Relaxed structures from a DFT study of an O vacancy near the interface of amorphous Al2O3 on amorphous In3GaZn2O8

They can include metastable forms and reference structures, such as a clean host or a free molecule. Learned potentials proposed many of the starting structures, and made any amorphous part.

A periodic cell (Al52Ga10In30O157Zn20, charge +2), relaxed in HSE06:
269
Lattice="11 0 0 0 11 0 0 0 26.1985" pbc="T T T"
In 8.294 3.429 0.338
O 7.532 9.418 0.303
O 0.335 10.07 0.26
In 2.588 3.834 0.616
O 5.58 7.148 0.648
Zn 6.798 0.153 0.786
Zn 3.513 0.381 0.753
O 9.188 5.154 0.924
Ga 5.776 5.263 1.042
In 0.04 6.045 1.113
In 9.411 9.146 1.079
O 5.957 3.16 1.178
In 3.516 7.491 1.156
O 1.347 7.708 1.208
O 3.903 5.241 1.456
Zn 0.076 2.583 1.635
O 9.219 2.327 1.818
O 3.253 9.73 1.797
O 3.262 2.116 1.875
Zn 1.32 9.695 2.025
O 0.966 4.276 2.249
O 9.594 7.433 2.344
O 5.869 0.091 2.508
O 0.822 0.841 2.614
Zn 8.542 5.661 2.661
O 8.934 10.466 2.694
In 5.333 2.114 2.835
O 6.605 5.671 2.76
O 4.046 7.348 3.203
Ga 2.335 1.596 3.419
Zn 4.171 5.175 3.423
Ga 10.367 0.14 3.628
Zn 8.913 2.776 3.641
In 4.361 9.586 3.58
O 0.264 9.473 3.808
O 7.183 1.988 3.964
Ga 10.172 7.864 4.037
O 9.511 4.587 4.069
O 3.609 0.523 4.239
In 7.324 10.746 4.197
O 4.736 3.503 4.272
O 0.667 6.856 4.288
In 0.675 4.73 4.37
O 6.163 9.022 4.433
In 6.517 6.935 4.499
Zn 2.59 7.191 4.53
O 1.707 2.763 4.707
O 10.086 1.519 4.811
O 2.75 5.309 4.838
O 8.664 7.334 5.037
O 3.224 8.823 5.381
Zn 1.349 9.349 5.479
O 6.898 4.937 5.64
O 8.946 10.132 5.601
In 6.326 2.791 5.716
Zn 0.841 1.712 6.146
In 3.191 3.77 6.06
In 8.95 5.052 6.092
Zn 3.553 0.539 6.224
O 6.775 0.675 6.16
O 5.315 6.886 6.199
O 0.041 4.981 6.505
O 1.657 10.953 6.492
In 8.939 1.012 6.582
O 4.45 2.269 6.691
O 8.283 3.055 6.838
O 0.206 8.619 6.909
In 8.735 8.577 6.962
In 4.604 8.521 7.052
Zn 5.879 5.398 7.262
O 1.934 2.811 7.493
Zn 0.104 6.693 7.479
O 9.081 6.604 7.627
O 10.738 1.121 7.732
O 4.353 10.477 7.671
Ga 0.509 10.285 7.945
O 6.861 8.87 8.04
O 4.183 4.717 8.082
In 6.312 0.059 8.16
O 8.225 0.788 8.568
In 3.739 2.702 8.815
In 7.75 2.913 8.914
In 0.306 3.016 8.859
O 6.853 4.904 8.935
O 9.792 9.611 8.864
O 5.854 1.977 8.965
O 3.899 8.105 9.015
Zn 8.627 5.72 9.286
O 0.447 7.088 9.528
O 1.529 10.079 9.491
O 9.519 3.96 9.584
Zn 2.296 7.36 9.656
In 3.695 10.112 9.785
O 1.911 3.618 10.011
In 4.943 5.196 10.021
Ga 10.209 8.315 10.127
O 3.336 1.151 10.186
In 6.718 8.42 10.166
In 9.282 0.243 10.268
O 5.853 10.309 10.265
O 8.594 7.347 10.438
O 10.763 1.66 10.502
Zn 1.402 0.669 10.653
O 4.657 3.345 10.832
Zn 6.047 1.851 10.942
O 7.983 1.823 10.998
O 3.153 6.229 11.049
O 5.962 6.652 11.032
O 10.029 9.568 11.543
In 1.797 4.763 11.67
In 9.452 3.052 11.847
Ga 3.503 2.212 11.92
O 3.579 9.456 11.903
Zn 8.014 6.401 12.151
In 4.456 7.489 12.27
O 2.087 1.051 12.42
O 10.978 4.34 12.509
O 8.008 4.542 12.496
O 6.222 8.67 12.561
Zn 5.376 10.397 12.644
O 5.099 1.339 12.665
O 2.949 3.657 12.947
O 10.03 1.491 13.29
Ga 9.965 8.93 13.302
O 8.629 7.652 13.468
In 2.384 9.389 13.631
Ga 0.824 1.318 13.694
O 0.61 8.143 13.679
O 3.41 7.525 13.974
O 5.675 3.907 14.116
Ga 5.863 2.07 14.237
Al 7.53 4.213 14.189
Al 0.074 4.21 14.28
O 7.669 2.409 14.409
Zn 3.811 4.395 14.447
In 7.086 8.62 14.534
O 6.242 10.553 14.564
O 1.172 10.772 14.598
O 1.246 5.406 14.744
O 0.89 2.756 14.796
O 9.405 9.928 14.781
O 9.446 4.525 14.884
Al 0.767 7.056 15.083
In 9.102 1.096 15.2
O 7.256 5.662 15.297
O 3.115 9.427 15.648
O 4.003 5.788 15.848
O 10.15 7.224 15.843
O 5.17 1.604 15.912
Al 8.94 5.902 15.909
Al 3.656 7.668 15.852
O 5.62 7.689 15.865
Al 6.06 0.077 16.24
O 2.941 3.531 16.278
Al 5.737 5.848 16.337
Al 9.721 8.948 16.283
Al 1.806 10.449 16.283
O 1.939 7.105 16.362
Al 2.209 5.24 16.515
Al 1.173 2.594 16.586
O 8.02 8.533 16.565
O 7.739 0.416 16.732
O 10.304 2.008 16.715
O 2.028 1.083 16.852
O 0.25 9.658 16.935
Al 4.455 2.89 16.976
O 0.509 4.25 17.093
O 5.686 4.18 17.178
O 5.462 9.853 17.351
Al 9.722 3.519 17.467
O 8.833 5.092 17.47
Al 6.497 8.273 17.455
O 7.971 2.846 17.862
O 6.603 6.409 17.908
O 3.926 7.748 17.858
Al 7.213 4.433 18.084
O 2.561 10.198 18.185
Al 7.86 1.179 18.329
O 2.456 5.304 18.312
O 4.153 2.008 18.447
Al 4.086 9.399 18.351
Al 2.492 1.078 18.692
O 1.361 2.527 18.733
Al 0.793 9.561 18.667
Al 2.689 6.941 18.846
Al 1.075 4.361 19.021
O 6.423 0.572 19.184
O 10.118 3.444 19.245
O 1.302 7.958 19.173
O 6.774 8.542 19.22
O 9.285 0.822 19.336
O 10.122 9.053 19.285
O 0.767 0.167 19.534
Al 10.835 1.808 19.521
O 10.992 5.702 19.5
Al 7.17 6.804 19.653
O 7.435 4.744 19.843
Al 5.024 1.53 19.948
Al 10.633 7.403 19.922
Al 9.377 5.016 19.996
O 8.879 6.788 20.013
O 4.495 9.37 20.144
Al 6.341 9.978 20.301
Al 9.433 10.311 20.261
O 3.31 0.856 20.381
O 3.413 6.757 20.469
O 1.867 4.253 20.814
O 5.845 2.844 20.943
O 5.905 6.403 20.863
O 7.932 10.184 21.085
O 0.431 1.866 21.242
Al 6.079 4.653 21.298
Al 4.774 7.759 21.261
Al 0.917 0.154 21.427
O 5.518 0.372 21.411
Al 3.756 10.479 21.483
Al 2.914 5.479 21.565
O 0.092 7.422 21.643
O 2.05 9.807 21.572
O 9.717 4.649 21.697
O 10.376 10.384 21.73
Al 1.387 3.064 22.018
O 6.112 8.786 21.964
O 4.326 4.581 22.206
Al 6.404 1.71 22.258
Al 1.662 8.114 22.384
Al 0.081 5.732 22.532
O 3.586 8.202 22.584
O 8.089 2.164 22.682
O 1.862 6.264 22.736
Al 7.526 9.51 22.657
O 7.124 4.778 22.826
Al 8.701 3.899 22.92
O 2.746 2.375 22.983
O 0.626 3.997 23.246
O 3.919 10.873 23.313
O 0.936 0.397 23.445
Al 10.447 9.979 23.426
Al 4.102 3.39 23.504
O 8.965 8.867 23.482
O 7.012 10.992 23.635
O 5.538 2.347 23.695
Al 2.577 0.832 23.863
O 10.001 5.91 23.915
O 0.733 8.784 23.887
Al 8.357 1.262 24.229
Al 6.543 5.706 24.242
O 5.004 6.407 24.156
Al 4.112 7.86 24.217
Al 5.351 10.759 24.348
Al 9.272 7.363 24.434
O 9.766 0.251 24.594
O 9.275 3.373 24.553
O 7.564 7.062 24.837
O 5.358 9.059 24.824
Al 0.004 3.864 24.859
O 3.987 3.393 25.291
Al 0.445 0.634 25.37
O 2.814 8.041 25.398
O 2.263 0.653 25.547
Al 5.646 2.581 25.608
O 6.572 4.548 25.592
Al 1.03 8.44 25.648
O 7.413 1.721 25.674
O 5.132 0.725 25.843
O 1.051 4.912 25.845
Al 6.534 8.155 25.802
O 0.327 2.355 25.866
O 10.264 7.773 25.853

A periodic cell (Al52Ga10In30O157Zn20, charge +1, net moment 1 μB), relaxed in HSE06:
269
Lattice="11 0 0 0 11 0 0 0 26.1985" pbc="T T T"
O 0.357 10.056 0.241
In 8.282 3.427 0.438
O 7.57 9.417 0.355
Zn 3.574 0.304 0.73
In 2.631 3.719 0.678
O 5.578 7.168 0.668
Zn 6.871 0.171 0.8
O 9.399 5.045 0.968
Ga 5.794 5.278 1.046
In 3.506 7.474 1.105
O 1.361 7.709 1.149
O 6.021 3.102 1.19
In 9.445 9.066 1.162
In 0.223 5.963 1.377
O 3.94 5.187 1.47
Zn 0.069 2.286 1.658
O 9.188 2.203 1.813
O 3.31 9.668 1.753
O 3.376 1.97 1.915
Zn 1.359 9.7 2.028
O 1.112 3.876 2.241
O 9.629 7.396 2.428
O 5.943 10.996 2.549
O 0.848 0.676 2.703
O 6.763 5.61 2.667
Zn 8.715 5.57 2.686
O 9.021 10.377 2.796
In 5.405 2.051 2.858
O 4.065 7.297 3.138
Ga 2.391 1.43 3.413
Zn 4.203 5.167 3.449
In 4.411 9.48 3.537
O 0.782 6.417 3.605
Zn 9.032 2.572 3.669
O 0.484 9.292 3.821
Ga 10.427 10.854 3.918
O 7.249 1.85 3.991
O 9.658 4.401 4.076
Ga 10.448 7.638 4.129
O 3.628 0.345 4.267
O 4.839 3.498 4.26
In 0.819 4.4 4.298
In 7.428 10.646 4.252
In 6.733 6.793 4.397
Zn 2.546 7.095 4.402
O 6.189 8.942 4.589
O 1.909 2.59 4.768
O 10.228 1.444 4.881
O 2.748 5.228 4.868
O 8.752 7.103 5.001
O 3.273 8.672 5.332
O 9.283 10.079 5.549
O 7.09 4.704 5.584
Zn 1.456 9.235 5.726
In 6.518 2.63 5.768
O 5.37 6.566 5.896
In 3.445 3.703 6.018
O 0.168 7.809 5.988
In 9.088 4.849 6.091
Zn 3.637 0.33 6.219
Zn 1.018 1.682 6.232
O 7.114 0.555 6.272
O 4.643 2.04 6.571
O 0.172 4.479 6.563
In 5.057 8.386 6.632
In 9.191 0.901 6.741
O 1.645 10.856 6.712
In 9.135 8.37 6.841
O 8.406 2.921 6.954
Zn 6.085 5.29 7.158
Zn 0.436 6.325 7.226
O 4.73 10.255 7.413
O 2.25 2.817 7.565
O 9.412 6.355 7.599
O 7.219 8.769 7.726
O 10.905 1.438 7.83
O 4.403 4.502 7.86
In 6.629 10.895 8.243
Ga 0.747 10.514 8.433
In 4.071 2.419 8.636
In 0.511 3.378 8.585
O 10.257 9.21 8.559
O 4.763 7.618 8.698
O 8.543 0.599 8.84
O 2.04 9.134 8.767
O 6.943 4.922 8.912
In 7.884 2.86 8.973
O 6.061 1.813 9.056
Zn 8.758 5.669 9.264
Zn 1.849 7.344 9.298
In 3.912 9.699 9.318
O 3.416 0.708 9.591
In 6.631 8.01 9.637
O 9.682 3.934 9.665
In 4.74 5.451 9.709
O 0.516 0.182 10.141
O 5.892 9.921 10.12
Ga 10.049 8.356 10.21
O 1.584 3.881 10.329
O 8.481 7.294 10.356
O 0.338 7.101 10.54
O 4.46 3.447 10.564
In 9.553 0.526 10.732
O 3.065 6.521 10.664
Zn 2.208 0.296 11.006
O 7.997 2.12 11.001
Zn 5.975 2.142 11.058
O 5.878 6.579 11.118
Ga 2.89 3.226 11.53
In 1.322 5.589 11.613
O 9.683 9.575 11.599
O 3.275 9.638 11.73
In 9.31 3.481 11.845
Zn 5.292 10.394 12.072
Zn 7.653 6.563 12.168
In 4.272 7.464 12.174
O 2.312 1.689 12.326
O 10.257 1.613 12.462
O 5.385 1.197 12.576
O 7.816 4.704 12.629
O 10.786 4.663 12.628
O 2.856 4.599 12.736
O 5.781 8.728 12.811
Ga 9.782 8.937 13.341
Ga 0.847 1.503 13.413
O 8.375 7.761 13.527
In 2.29 9.36 13.581
O 0.45 8.207 13.763
O 3.237 7.524 13.917
Ga 5.941 1.76 14.242
O 5.601 3.664 14.171
Al 7.373 4.181 14.271
Al 10.939 4.349 14.343
O 7.761 2.38 14.394
Zn 3.831 4.438 14.357
O 1.215 10.971 14.372
In 6.839 8.78 14.57
O 0.677 2.797 14.681
O 9.406 10.055 14.821
O 6.461 10.82 14.795
O 1.116 5.491 14.86
O 9.331 4.563 15.011
Al 0.65 7.141 15.183
In 8.961 1.061 15.411
O 7.102 5.632 15.373
O 2.987 9.466 15.597
O 3.918 5.828 15.825
Al 3.555 7.713 15.836
O 10.02 7.295 15.903
O 5.497 7.742 15.91
O 5.205 1.643 16.033
Al 8.787 5.975 15.957
O 2.867 3.55 16.189
Al 1.713 10.559 16.155
Al 9.613 9.025 16.321
Al 5.617 5.903 16.408
O 1.873 7.171 16.414
Al 6.097 0.179 16.488
Al 1.096 2.639 16.479
Al 2.155 5.277 16.487
O 7.905 8.602 16.556
O 10.252 2.058 16.709
O 1.938 1.147 16.817
O 0.201 9.749 16.877
O 7.793 0.388 16.997
Al 4.39 2.934 16.966
O 0.459 4.253 17.079
O 5.577 4.251 17.259
Al 9.679 3.596 17.45
O 5.387 9.882 17.407
O 8.772 5.172 17.533
Al 6.413 8.314 17.491
O 7.917 2.914 17.86
O 6.538 6.467 17.939
O 3.857 7.791 17.876
Al 7.143 4.498 18.111
O 2.514 10.287 18.182
O 2.412 5.323 18.291
Al 3.999 9.437 18.386
Al 7.837 1.3 18.494
O 4.072 2.082 18.468
Al 0.765 9.64 18.628
Al 2.442 1.139 18.7
O 1.327 2.57 18.79
Al 2.619 6.966 18.841
Al 1.035 4.39 19.025
O 6.344 0.657 19.186
O 10.087 3.501 19.229
O 1.261 8.033 19.151
O 6.728 8.585 19.245
O 10.078 9.12 19.233
O 10.965 5.768 19.441
O 9.259 0.936 19.46
O 0.712 0.211 19.56
Al 10.82 1.882 19.589
Al 7.137 6.854 19.685
O 7.402 4.803 19.865
Al 10.607 7.463 19.899
Al 4.959 1.606 19.986
Al 9.354 5.076 19.966
O 8.853 6.849 20.018
O 4.447 9.411 20.157
Al 6.295 10.027 20.315
Al 9.432 10.364 20.271
O 3.26 0.908 20.409
O 3.356 6.787 20.466
O 1.802 4.312 20.859
O 5.866 6.442 20.883
O 5.838 2.882 20.978
O 7.909 10.229 21.059
O 0.415 1.906 21.299
Al 6.07 4.69 21.338
Al 4.736 7.8 21.251
O 5.487 0.421 21.407
Al 0.908 0.187 21.47
Al 3.735 10.529 21.494
O 9.755 4.676 21.644
Al 2.883 5.521 21.593
O 0.082 7.454 21.619
O 2.041 9.829 21.575
O 10.366 10.396 21.744
O 6.08 8.842 21.951
Al 1.348 3.12 22.082
O 4.302 4.622 22.226
Al 6.445 1.722 22.302
Al 1.644 8.148 22.387
Al 0.043 5.766 22.522
O 3.572 8.203 22.588
Al 7.497 9.576 22.645
O 8.114 2.291 22.688
O 1.816 6.296 22.765
O 7.127 4.857 22.852
O 2.734 2.443 23.025
Al 8.768 4.084 22.989
O 0.573 4.037 23.326
O 3.926 10.904 23.316
O 0.977 0.419 23.442
Al 10.389 9.968 23.433
Al 4.113 3.433 23.539
O 8.909 8.883 23.471
O 6.991 0.079 23.565
O 5.547 2.392 23.71
O 9.791 5.892 23.8
Al 2.604 0.88 23.878
O 0.696 8.795 23.871
Al 8.5 1.476 24.245
O 4.97 6.398 24.196
Al 4.117 7.877 24.215
Al 6.527 5.738 24.284
Al 5.378 10.778 24.331
Al 9.217 7.381 24.444
O 9.784 0.285 24.561
O 9.298 3.336 24.599
O 5.382 9.075 24.815
O 7.53 7.091 24.881
Al 0.041 3.814 24.978
Al 0.481 0.581 25.349
O 4.016 3.373 25.331
O 2.803 8.064 25.358
O 2.305 0.656 25.556
Al 5.679 2.55 25.619
O 6.609 4.58 25.635
Al 0.997 8.42 25.637
O 7.446 1.74 25.665
O 5.184 0.708 25.845
O 10.235 7.786 25.821
Al 6.536 8.197 25.847
O 0.347 2.279 25.883
O 1.089 4.88 25.944

A periodic cell (Al52Ga10In30O157Zn20), relaxed in HSE06:
269
Lattice="11 0 0 0 11 0 0 0 26.1985" pbc="T T T"
O 0.332 10.065 0.23
O 7.561 9.428 0.315
In 8.249 3.435 0.438
O 5.537 7.186 0.641
Zn 3.554 0.317 0.746
In 2.609 3.704 0.702
Zn 6.886 0.188 0.784
O 9.359 5.061 0.931
Ga 5.763 5.296 1.028
In 3.46 7.468 1.091
O 1.321 7.721 1.135
O 6.004 3.106 1.163
In 9.423 9.063 1.151
O 3.912 5.196 1.445
In 0.184 5.968 1.407
O 9.192 2.148 1.722
Zn 0.079 2.234 1.663
O 3.279 9.667 1.739
O 3.346 1.961 1.95
Zn 1.332 9.703 2.035
O 1.105 3.814 2.266
O 9.615 7.391 2.396
O 5.943 10.986 2.496
O 0.89 0.66 2.727
O 6.697 5.641 2.655
Zn 8.647 5.599 2.651
In 5.385 2.034 2.823
O 8.998 10.358 2.779
O 3.997 7.302 3.123
Zn 4.205 5.168 3.429
Ga 2.4 1.438 3.513
In 4.388 9.442 3.505
Zn 9.003 2.577 3.573
O 0.738 6.393 3.575
O 0.427 9.295 3.822
O 7.233 1.871 3.912
Ga 10.397 10.87 3.895
O 9.583 4.408 3.966
Ga 10.418 7.625 4.129
O 4.845 3.499 4.225
In 7.404 10.645 4.245
O 3.741 0.355 4.256
In 0.791 4.343 4.302
In 6.693 6.814 4.423
Zn 2.465 7.084 4.385
O 6.136 8.925 4.551
O 10.14 1.465 4.762
O 2.744 5.213 4.796
O 1.913 2.514 4.919
O 8.713 7.164 4.954
O 3.148 8.675 5.323
O 7.089 4.821 5.566
O 9.137 10.156 5.607
In 6.55 2.747 5.655
Zn 1.382 9.295 5.751
O 5.284 6.564 5.895
Zn 4.616 0.451 5.962
In 9.1 4.847 6.012
O 0.104 7.811 5.992
O 6.694 0.502 6.108
In 3.434 3.802 6.067
O 0.167 4.614 6.319
Zn 1.253 1.681 6.634
O 4.736 2.257 6.607
In 9.462 0.983 6.729
In 4.839 8.325 6.679
O 8.323 2.866 6.838
In 9.097 8.353 6.832
O 0.836 10.767 6.842
Zn 6.084 5.325 7.18
Zn 0.421 6.338 7.292
O 4.69 10.216 7.441
O 9.314 6.316 7.546
O 2.342 2.934 7.684
O 7.237 8.763 7.776
O 10.791 2.099 7.86
O 4.399 4.583 7.897
In 6.695 10.847 8.178
Ga 0.686 10.044 8.539
In 0.616 3.844 8.609
O 8.635 0.554 8.699
In 4.154 2.425 8.662
O 4.785 7.612 8.748
O 2.113 8.897 8.73
O 10.174 8.952 8.693
In 7.994 2.838 8.905
O 6.917 4.88 8.915
O 6.146 1.769 9.039
Zn 8.689 5.69 9.235
Zn 1.762 7.041 9.259
In 3.9 9.67 9.365
O 3.462 0.697 9.594
O 9.628 4.046 9.739
In 6.649 8.019 9.676
In 4.769 5.44 9.755
O 0.511 0.042 10.061
O 5.91 9.93 10.13
Ga 10.032 8.234 10.39
O 1.569 3.892 10.494
O 8.458 7.224 10.453
O 4.508 3.411 10.593
In 9.594 0.508 10.682
O 3.094 6.46 10.714
O 0.44 7.19 10.824
Zn 2.168 0.37 10.931
O 8.083 2.06 10.945
Zn 6.058 2.078 11.022
O 5.899 6.572 11.165
Ga 2.939 3.221 11.568
O 3.276 9.639 11.716
O 9.64 9.583 11.653
In 9.354 3.484 11.815
In 1.355 5.592 11.781
Zn 5.282 10.395 12.053
Zn 7.653 6.5 12.218
In 4.264 7.467 12.17
O 2.355 1.656 12.338
O 10.331 1.612 12.4
O 5.453 1.192 12.575
O 7.861 4.654 12.713
O 10.756 4.666 12.733
O 2.902 4.554 12.819
O 5.751 8.74 12.84
Ga 0.873 1.512 13.412
Ga 9.768 8.938 13.383
O 8.373 7.739 13.572
In 2.278 9.355 13.556
O 0.436 8.228 13.83
O 3.216 7.515 13.921
O 5.632 3.623 14.236
Ga 5.973 1.718 14.26
Al 7.388 4.133 14.335
O 7.794 2.341 14.436
Al 10.93 4.324 14.43
Zn 3.871 4.392 14.412
O 1.209 10.965 14.368
In 6.83 8.772 14.575
O 0.675 2.765 14.724
O 6.46 10.806 14.828
O 1.118 5.492 14.878
O 9.393 10.045 14.865
O 9.354 4.494 15.21
Al 0.65 7.14 15.219
O 7.115 5.601 15.425
In 9 1.045 15.457
O 2.98 9.457 15.592
O 3.916 5.819 15.84
Al 3.55 7.707 15.824
O 5.493 7.727 15.915
Al 8.776 5.989 16.037
O 10.026 7.282 15.954
O 5.218 1.629 16.063
Al 1.704 10.55 16.131
O 2.875 3.537 16.217
Al 5.608 5.895 16.431
O 1.88 7.164 16.443
Al 9.607 9.013 16.356
Al 6.109 0.171 16.52
Al 1.111 2.622 16.533
Al 2.161 5.268 16.498
O 7.902 8.564 16.58
O 1.955 1.122 16.819
O 10.272 2.04 16.769
O 0.203 9.747 16.881
O 7.809 0.368 17.026
Al 4.396 2.916 16.986
O 0.468 4.263 17.071
O 5.562 4.247 17.291
Al 9.674 3.629 17.395
O 5.385 9.87 17.416
Al 6.398 8.302 17.5
O 8.77 5.209 17.629
O 7.913 2.927 17.83
O 3.862 7.783 17.884
O 6.518 6.462 17.959
Al 7.129 4.498 18.134
O 2.514 10.277 18.207
O 2.409 5.317 18.303
Al 3.995 9.427 18.388
Al 7.832 1.32 18.496
O 4.061 2.071 18.484
Al 0.766 9.647 18.629
Al 2.436 1.124 18.705
O 1.328 2.572 18.752
Al 2.603 6.969 18.831
Al 1.016 4.396 19.02
O 6.334 0.672 19.176
O 10.094 3.515 19.197
O 1.247 8.038 19.152
O 10.064 9.133 19.223
O 6.715 8.583 19.252
O 10.96 5.785 19.432
O 0.701 0.225 19.544
O 9.245 0.955 19.47
Al 10.809 1.893 19.557
Al 7.122 6.857 19.7
O 7.383 4.795 19.884
Al 9.343 5.083 19.926
Al 10.59 7.474 19.895
Al 4.945 1.605 19.998
O 8.838 6.857 20.021
O 4.434 9.412 20.158
Al 6.279 10.03 20.312
Al 9.416 10.376 20.265
O 3.235 0.913 20.424
O 3.337 6.795 20.463
O 1.777 4.317 20.854
O 5.845 6.441 20.887
O 5.824 2.878 20.986
O 7.893 10.236 21.052
O 0.402 1.924 21.273
Al 6.054 4.685 21.339
Al 4.718 7.801 21.25
O 5.471 0.418 21.394
Al 0.898 0.206 21.462
Al 3.713 10.525 21.493
O 9.75 4.681 21.614
Al 2.862 5.526 21.583
O 0.057 7.47 21.614
O 2.016 9.832 21.558
O 10.354 10.412 21.732
O 6.067 8.839 21.944
Al 1.318 3.132 22.084
O 4.279 4.624 22.216
Al 6.437 1.711 22.315
Al 1.622 8.162 22.378
Al 0.019 5.778 22.502
O 3.551 8.222 22.58
Al 7.471 9.591 22.64
O 8.102 2.311 22.683
O 7.111 4.87 22.847
O 1.792 6.307 22.751
O 2.709 2.461 23.023
Al 8.766 4.126 22.982
O 0.551 4.056 23.331
O 3.905 10.916 23.304
O 0.968 0.441 23.421
Al 10.366 9.981 23.421
O 6.945 0.088 23.538
Al 4.089 3.446 23.539
O 8.887 8.899 23.455
O 5.522 2.406 23.702
O 9.737 5.899 23.758
Al 2.591 0.896 23.873
O 0.677 8.817 23.858
Al 8.53 1.543 24.246
O 4.938 6.402 24.166
Al 4.089 7.884 24.208
Al 6.498 5.752 24.271
Al 5.35 10.787 24.329
Al 9.183 7.392 24.424
O 9.776 0.307 24.542
O 9.296 3.344 24.589
O 5.349 9.082 24.803
O 7.495 7.11 24.859
Al 0.038 3.816 24.992
Al 0.474 0.58 25.34
O 3.985 3.372 25.33
O 2.768 8.059 25.341
O 2.296 0.638 25.545
O 7.427 1.755 25.633
Al 5.654 2.551 25.606
O 6.582 4.602 25.621
Al 0.966 8.428 25.629
O 5.159 0.72 25.835
O 10.207 7.798 25.788
Al 6.508 8.214 25.836
O 0.361 2.279 25.871
O 1.063 4.883 25.976
